Relaxed crystal structures

Th2N2ClF (P4/nmm), relaxed in r2SCAN+rVV10:
{"group": "P4/nmm", "origin": 2, "cell": {"a": 4.054, "c": 12.814}, "sites": [["Th", "2c", 0.25, 0.25, 0.135], ["Th", "2c", 0.25, 0.25, 0.6819], ["N", "4f", 0.75, 0.25, 0.2267], ["F", "2a", 0.75, 0.25, 0], ["Cl", "2c", 0.25, 0.25, 0.4329]]}

Th2COCl2 (P-4m2), relaxed in r2SCAN+rVV10:
{"group": "P-4m2", "cell": {"a": 4.098, "c": 6.989}, "sites": [["Th", "2g", 0, 0.5, 0.1696], ["C", "1a", 0, 0, 0], ["O", "1b", 0.5, 0.5, 0], ["Cl", "2g", 0, 0.5, 0.6206]]}

ThNF (P4/nmm), relaxed in r2SCAN+rVV10:
{"group": "P4/nmm", "origin": 2, "cell": {"a": 4.041, "c": 5.835}, "sites": [["Th", "2c", 0.25, 0.25, 0.203], ["N", "2a", 0.75, 0.25, 0], ["F", "2b", 0.75, 0.25, 0.5]]}

Th2PNF2 (P4/nmm), relaxed in r2SCAN:
{"group": "P4/nmm", "origin": 2, "cell": {"a": 4.03, "c": 12.928}, "sites": [["Th", "2c", 0.25, 0.25, 0.0922], ["Th", "2c", 0.25, 0.25, 0.64], ["F", "4f", 0.75, 0.25, 0.2262], ["N", "2a", 0.75, 0.25, 0], ["P", "2c", 0.25, 0.25, 0.4178]]}

Th2O2NF (Pmmn), relaxed in r2SCAN:
{"group": "Pmmn", "origin": 2, "cell": {"a": 3.999, "b": 4.021, "c": 11.47}, "sites": [["Th", "2a", 0.25, 0.25, 0.1209], ["Th", "2a", 0.25, 0.25, 0.6532], ["N", "2b", 0.25, 0.75, 0.2486], ["O", "2b", 0.25, 0.75, 0.7508], ["O", "2b", 0.25, 0.75, -0.0056], ["F", "2b", 0.25, 0.75, 0.5068]]}

Th2O2NF (R-3m), relaxed in r2SCAN:
{"group": "R-3m", "cell": {"a": 3.982, "c": 39.743}, "sites": [["Th", "6c", 0, 0, 0.1261], ["Th", "6c", 0, 0, 0.3817], ["N", "6c", 0, 0, 0.0628], ["O", "6c", 0, 0, 0.1871], ["O", "6c", 0, 0, 0.4397], ["F", "6c", 0, 0, 0.316]]}

Th2O2NCl (Pmmn), relaxed in r2SCAN+rVV10:
{"group": "Pmmn", "origin": 2, "cell": {"a": 3.966, "b": 4.049, "c": 12.611}, "sites": [["Th", "2a", 0.25, 0.25, 0.1096], ["Th", "2a", 0.25, 0.25, 0.6865], ["N", "2b", 0.25, 0.75, 0.2224], ["O", "2b", 0.25, 0.75, 0.7712], ["O", "2b", 0.25, 0.75, -0.0065], ["Cl", "2a", 0.25, 0.25, 0.4312]]}

Th2N2ClF (P4mm), relaxed in r2SCAN+rVV10:
{"group": "P4mm", "cell": {"a": 4.088, "c": 6.422}, "sites": [["Th", "1a", 0, 0, 0.181], ["Th", "1b", 0.5, 0.5, 0.8233], ["N", "2c", 0.5, 0, -0.0062], ["F", "1a", 0, 0, 0.5698], ["Cl", "1b", 0.5, 0.5, 0.3773]]}

CaTh2N2F4 (I4/mmm), relaxed in r2SCAN:
{"group": "I4/mmm", "cell": {"a": 4.012, "c": 17.119}, "sites": [["Ca", "2a", 0, 0, 0], ["Th", "4e", 0, 0, 0.32], ["N", "4d", 0, 0.5, 0.25], ["F", "8g", 0, 0.5, 0.0777]]}
